Relaxed point defects in Rh53Gd25 (R3)

Each is one defect in a periodic cell, named by the atoms that it adds and removes. Nearby atoms may have rearranged, and its site needn't be the most stable one. Unless it was free, the lattice is the bulk crystal's, which may come from another functional.

One Rh vacancy (Gd25Rh52, net moment 175.4 μB), relaxed in r2SCAN:
77
Lattice="9.5736 -5.5273 -4.3396 -9.5736 -5.5273 -4.3396 0 11.0546 -4.3396" pbc="T T T"
Rh 0.772 -2.604 -11.358
Rh -2.641 0.633 -11.358
Rh 1.869 1.97 -11.358
Gd 0 0 -10.272
Gd 1.479 -5.102 -9.761
Gd -5.158 1.27 -9.761
Gd 3.679 3.832 -9.761
Rh 0.753 -8.013 -9.214
Rh -0.747 -3 -9.214
Rh 2.972 0.853 -9.214
Rh -2.225 2.147 -9.214
Rh -7.315 3.355 -9.214
Rh 6.563 4.658 -9.214
Gd -1.5 -6.015 -8.711
Gd 2.158 -2.077 -8.695
Gd -2.878 -0.831 -8.695
Gd 5.959 1.708 -8.711
Gd 0.719 2.908 -8.695
Gd -4.459 4.307 -8.711
Rh -3.314 -7.854 -7.056
Rh -4.076 -5.306 -7.053
Rh 5.509 -5.316 -7.057
Rh 2.941 -4.652 -7.056
Rh -7.358 -2.113 -7.057
Rh -0.38 -1.476 -7.092
Rh 6.633 -0.877 -7.053
Rh -5.499 -0.221 -7.056
Rh 1.469 0.409 -7.092
Rh -1.089 1.067 -7.092
Rh 8.459 1.057 -7.056
Rh 2.558 4.873 -7.056
Rh -2.558 6.183 -7.053
Rh -5.144 6.797 -7.056
Rh 1.85 7.429 -7.057
Rh -0.73 -8.442 -7.021
Rh 1.114 -6.552 -7.043
Rh 0.355 -4.027 -7.034
Rh -2.214 -3.406 -7.044
Rh -4.799 -2.777 -7.047
Rh 4.804 -2.768 -7.047
Rh 4.057 -0.215 -7.044
Rh -3.665 1.705 -7.034
Rh -6.231 2.311 -7.043
Rh 3.309 2.321 -7.034
Rh -1.843 3.621 -7.044
Rh 7.676 3.588 -7.021
Rh 5.117 4.241 -7.043
Rh -6.946 4.853 -7.021
Rh -0.005 5.544 -7.047
Gd -1.474 -5.942 -5.423
Gd 2.209 -2.12 -5.437
Gd -2.94 -0.853 -5.437
Gd 5.883 1.694 -5.423
Gd 0.731 2.973 -5.437
Gd -4.409 4.248 -5.423
Gd -7.106 -4.816 -5.251
Gd 7.724 -3.746 -5.251
Gd -0.618 8.562 -5.251
Rh 1.481 -5.099 -4.876
Rh -3.71 -3.84 -4.892
Rh 5.18 -1.293 -4.892
Rh 0 0 -4.935
Rh -5.157 1.267 -4.876
Rh 3.676 3.833 -4.876
Rh -1.47 5.132 -4.892
Gd 4.481 -4.219 -4.37
Gd -5.894 -1.772 -4.37
Gd 1.413 5.99 -4.37
Gd -0.739 -2.983 -4.27
Gd 2.953 0.852 -4.27
Gd -2.214 2.132 -4.27
Rh 1.111 -1.077 -2.79
Rh -1.488 -0.424 -2.79
Rh 0.377 1.5 -2.79
Rh -3.315 -2.343 -2.725
Rh 3.686 -1.699 -2.725
Rh -0.372 4.042 -2.725
